Relaxed structures from a DFT study of cyclo[C(CH3)CH2CH2CH2CH] adsorbed on Ir(111)

They can include metastable forms and reference structures, such as a clean host or a free molecule. Learned potentials proposed many of the starting structures, and made any amorphous part.

A slab (C6H10Ir96), relaxed in rev-vdW-DF2 with the first 64 atoms held:
112
Lattice="10.9144 0 0 -5.4572 9.4522 0 0 0 30" pbc="T T F"
Ir 1.364 0.788 6
Ir 4.093 0.788 6
Ir 6.822 0.788 6
Ir 9.55 0.788 6
Ir 0 3.151 6
Ir 2.729 3.151 6
Ir 5.457 3.151 6
Ir 8.186 3.151 6
Ir -1.364 5.514 6
Ir 1.364 5.514 6
Ir 4.093 5.514 6
Ir 6.822 5.514 6
Ir -2.729 7.877 6
Ir 0 7.877 6
Ir 2.729 7.877 6
Ir 5.457 7.877 6
Ir 0 0 8.228
Ir 2.729 0 8.228
Ir 5.457 0 8.228
Ir 8.186 0 8.228
Ir -1.364 2.363 8.228
Ir 1.364 2.363 8.228
Ir 4.093 2.363 8.228
Ir 6.822 2.363 8.228
Ir -2.729 4.726 8.228
Ir 0 4.726 8.228
Ir 2.729 4.726 8.228
Ir 5.457 4.726 8.228
Ir -4.093 7.089 8.228
Ir -1.364 7.089 8.228
Ir 1.364 7.089 8.228
Ir 4.093 7.089 8.228
Ir 0 1.575 10.456
Ir 2.729 1.575 10.456
Ir 5.457 1.575 10.456
Ir 8.186 1.575 10.456
Ir -1.364 3.938 10.456
Ir 1.364 3.938 10.456
Ir 4.093 3.938 10.456
Ir 6.822 3.938 10.456
Ir -2.729 6.301 10.456
Ir 0 6.301 10.456
Ir 2.729 6.301 10.456
Ir 5.457 6.301 10.456
Ir -4.093 8.665 10.456
Ir -1.364 8.665 10.456
Ir 1.364 8.665 10.456
Ir 4.093 8.665 10.456
Ir 1.364 0.788 12.684
Ir 4.093 0.788 12.684
Ir 6.822 0.788 12.684
Ir 9.55 0.788 12.684
Ir 0 3.151 12.684
Ir 2.729 3.151 12.684
Ir 5.457 3.151 12.684
Ir 8.186 3.151 12.684
Ir -1.364 5.514 12.684
Ir 1.364 5.514 12.684
Ir 4.093 5.514 12.684
Ir 6.822 5.514 12.684
Ir -2.729 7.877 12.684
Ir 0 7.877 12.684
Ir 2.729 7.877 12.684
Ir 5.457 7.877 12.684
Ir 2.738 0.004 14.897
Ir 5.464 0.005 14.902
Ir 8.187 0.004 14.901
Ir -1.364 2.365 14.895
Ir 1.372 2.366 14.897
Ir 4.106 2.378 14.918
Ir 6.822 2.379 14.916
Ir 0.004 4.721 14.906
Ir 2.746 4.718 14.918
Ir 5.463 4.714 14.922
Ir 8.173 4.712 14.916
Ir -4.088 7.08 14.894
Ir -1.361 7.077 14.894
Ir 1.369 7.079 14.895
Ir 4.098 7.081 14.898
Ir -5.452 9.451 14.895
Ir 5.471 1.531 17.074
Ir 0.011 1.568 17.08
Ir 2.725 1.562 17.076
Ir 8.21 1.566 17.079
Ir -1.347 3.926 17.084
Ir 1.371 3.927 17.084
Ir -2.709 6.3 17.067
Ir 0.011 6.293 17.08
Ir 2.737 6.301 17.076
Ir 5.461 6.339 17.059
Ir -1.359 8.643 17.076
Ir 1.385 8.64 17.075
Ir -4.076 8.666 17.078
Ir 4.103 8.666 17.08
Ir 4.115 3.93 17.215
Ir 6.826 3.945 17.238
H 5.454 1.24 19.095
C 4.722 3.982 19.281
C 6.249 4.027 19.338
H 6.39 6.208 19.543
H 4.263 4.926 19.613
H 7.604 2.289 19.713
H 3.332 2.316 19.785
H -3.022 5.341 19.953
C 6.794 5.288 20
C 5.471 1.831 20.068
C 4.278 2.774 20.114
C 6.682 2.751 20.101
H 5.471 1.04 20.834
H 6.497 5.293 21.068
H 6.889 3.035 21.152
H 4.126 3.113 21.159

A slab (C6H10Ir96), relaxed in rev-vdW-DF2 with the first 64 atoms held:
112
Lattice="10.9144 0 0 -5.4572 9.4522 0 0 0 30" pbc="T T F"
Ir 1.364 0.788 6
Ir 4.093 0.788 6
Ir 6.822 0.788 6
Ir 9.55 0.788 6
Ir 0 3.151 6
Ir 2.729 3.151 6
Ir 5.457 3.151 6
Ir 8.186 3.151 6
Ir -1.364 5.514 6
Ir 1.364 5.514 6
Ir 4.093 5.514 6
Ir 6.822 5.514 6
Ir -2.729 7.877 6
Ir 0 7.877 6
Ir 2.729 7.877 6
Ir 5.457 7.877 6
Ir 0 0 8.228
Ir 2.729 0 8.228
Ir 5.457 0 8.228
Ir 8.186 0 8.228
Ir -1.364 2.363 8.228
Ir 1.364 2.363 8.228
Ir 4.093 2.363 8.228
Ir 6.822 2.363 8.228
Ir -2.729 4.726 8.228
Ir 0 4.726 8.228
Ir 2.729 4.726 8.228
Ir 5.457 4.726 8.228
Ir -4.093 7.089 8.228
Ir -1.364 7.089 8.228
Ir 1.364 7.089 8.228
Ir 4.093 7.089 8.228
Ir 0 1.575 10.456
Ir 2.729 1.575 10.456
Ir 5.457 1.575 10.456
Ir 8.186 1.575 10.456
Ir -1.364 3.938 10.456
Ir 1.364 3.938 10.456
Ir 4.093 3.938 10.456
Ir 6.822 3.938 10.456
Ir -2.729 6.301 10.456
Ir 0 6.301 10.456
Ir 2.729 6.301 10.456
Ir 5.457 6.301 10.456
Ir -4.093 8.665 10.456
Ir -1.364 8.665 10.456
Ir 1.364 8.665 10.456
Ir 4.093 8.665 10.456
Ir 1.364 0.788 12.684
Ir 4.093 0.788 12.684
Ir 6.822 0.788 12.684
Ir 9.55 0.788 12.684
Ir 0 3.151 12.684
Ir 2.729 3.151 12.684
Ir 5.457 3.151 12.684
Ir 8.186 3.151 12.684
Ir -1.364 5.514 12.684
Ir 1.364 5.514 12.684
Ir 4.093 5.514 12.684
Ir 6.822 5.514 12.684
Ir -2.729 7.877 12.684
Ir 0 7.877 12.684
Ir 2.729 7.877 12.684
Ir 5.457 7.877 12.684
Ir 5.466 0.005 14.899
Ir 8.188 0.003 14.904
Ir 1.368 2.361 14.896
Ir 4.104 2.365 14.892
Ir 6.827 2.383 14.927
Ir 9.545 2.365 14.898
Ir -0.004 4.721 14.902
Ir 2.738 4.723 14.905
Ir 5.475 4.717 14.918
Ir 8.165 4.707 14.931
Ir -1.365 7.078 14.899
Ir 1.367 7.086 14.892
Ir 4.096 7.084 14.899
Ir 6.826 7.078 14.893
Ir -2.724 9.45 14.895
Ir -5.455 9.451 14.896
Ir 0.019 1.567 17.082
Ir 2.737 1.565 17.079
Ir 5.455 1.551 17.065
Ir 8.214 1.555 17.082
Ir -1.332 3.927 17.078
Ir 1.376 3.929 17.083
Ir 4.084 3.933 17.071
Ir -2.71 6.312 17.065
Ir 0.017 6.295 17.079
Ir 2.733 6.298 17.082
Ir 5.463 6.313 17.072
Ir 1.374 8.648 17.076
Ir -4.08 8.666 17.075
Ir -1.353 8.657 17.084
Ir 4.11 8.652 17.081
Ir 6.83 3.943 17.435
H 8.148 1.514 19.216
C 6.063 3.575 19.468
H 5.754 1.373 19.571
H 5.087 4.057 19.596
C 7.266 4.347 19.577
H -1.576 3.562 19.712
H -2.774 6.349 19.658
H 6.356 6.324 19.684
C 7.257 5.788 20.017
C 7.789 2.037 20.147
C 6.268 2.207 20.088
C 8.348 3.461 20.195
H 8.133 1.395 20.97
H 5.841 2.247 21.109
H 7.29 5.815 21.123
H 8.476 3.789 21.244

A slab (C6H10Ir96), relaxed in rev-vdW-DF2 with the first 64 atoms held:
112
Lattice="10.9144 0 0 -5.4572 9.4522 0 0 0 30" pbc="T T F"
Ir 1.364 0.788 6
Ir 4.093 0.788 6
Ir 6.822 0.788 6
Ir 9.55 0.788 6
Ir 0 3.151 6
Ir 2.729 3.151 6
Ir 5.457 3.151 6
Ir 8.186 3.151 6
Ir -1.364 5.514 6
Ir 1.364 5.514 6
Ir 4.093 5.514 6
Ir 6.822 5.514 6
Ir -2.729 7.877 6
Ir 0 7.877 6
Ir 2.729 7.877 6
Ir 5.457 7.877 6
Ir 0 0 8.228
Ir 2.729 0 8.228
Ir 5.457 0 8.228
Ir 8.186 0 8.228
Ir -1.364 2.363 8.228
Ir 1.364 2.363 8.228
Ir 4.093 2.363 8.228
Ir 6.822 2.363 8.228
Ir -2.729 4.726 8.228
Ir 0 4.726 8.228
Ir 2.729 4.726 8.228
Ir 5.457 4.726 8.228
Ir -4.093 7.089 8.228
Ir -1.364 7.089 8.228
Ir 1.364 7.089 8.228
Ir 4.093 7.089 8.228
Ir 0 1.575 10.456
Ir 2.729 1.575 10.456
Ir 5.457 1.575 10.456
Ir 8.186 1.575 10.456
Ir -1.364 3.938 10.456
Ir 1.364 3.938 10.456
Ir 4.093 3.938 10.456
Ir 6.822 3.938 10.456
Ir -2.729 6.301 10.456
Ir 0 6.301 10.456
Ir 2.729 6.301 10.456
Ir 5.457 6.301 10.456
Ir -4.093 8.665 10.456
Ir -1.364 8.665 10.456
Ir 1.364 8.665 10.456
Ir 4.093 8.665 10.456
Ir 1.364 0.788 12.684
Ir 4.093 0.788 12.684
Ir 6.822 0.788 12.684
Ir 9.55 0.788 12.684
Ir 0 3.151 12.684
Ir 2.729 3.151 12.684
Ir 5.457 3.151 12.684
Ir 8.186 3.151 12.684
Ir -1.364 5.514 12.684
Ir 1.364 5.514 12.684
Ir 4.093 5.514 12.684
Ir 6.822 5.514 12.684
Ir -2.729 7.877 12.684
Ir 0 7.877 12.684
Ir 2.729 7.877 12.684
Ir 5.457 7.877 12.684
Ir 2.726 0.004 14.923
Ir 5.458 0.002 14.897
Ir 8.195 0 14.899
Ir 1.38 2.349 14.904
Ir 4.084 2.348 14.916
Ir -1.355 2.36 14.901
Ir 6.819 2.362 14.893
Ir -2.728 4.731 14.897
Ir 0.006 4.719 14.901
Ir 2.735 4.715 14.899
Ir 5.46 4.724 14.903
Ir -4.084 7.102 14.918
Ir -1.363 7.098 14.913
Ir 1.369 7.085 14.898
Ir 4.104 7.086 14.897
Ir -5.438 9.446 14.906
Ir -0.019 1.589 17.059
Ir 5.488 1.583 17.069
Ir 8.193 1.573 17.079
Ir -1.358 3.936 17.082
Ir 1.382 3.93 17.078
Ir 4.099 3.934 17.088
Ir 6.832 3.934 17.079
Ir -2.718 6.281 17.079
Ir 0.021 6.277 17.082
Ir 2.741 6.291 17.081
Ir 5.455 6.285 17.085
Ir -1.319 8.636 17.082
Ir 1.392 8.656 17.076
Ir 4.089 8.651 17.075
Ir 2.747 1.543 17.227
Ir -4.109 8.666 17.184
H -1.129 8.991 19.056
C -3.93 9.209 19.244
C 2.562 0.882 19.276
H 0.528 0.122 19.53
H -3.146 7.173 19.59
C 3.806 0.189 19.841
H 1.19 2.494 19.823
C 2.157 2.076 20.142
H 2.908 2.879 20.101
H 4.593 0.879 20.181
C -3.436 8.07 20.167
H -4.227 7.748 20.861
C -2.195 8.65 20.872
H 2.052 1.756 21.197
H -1.46 7.881 21.153
H -2.479 9.191 21.79
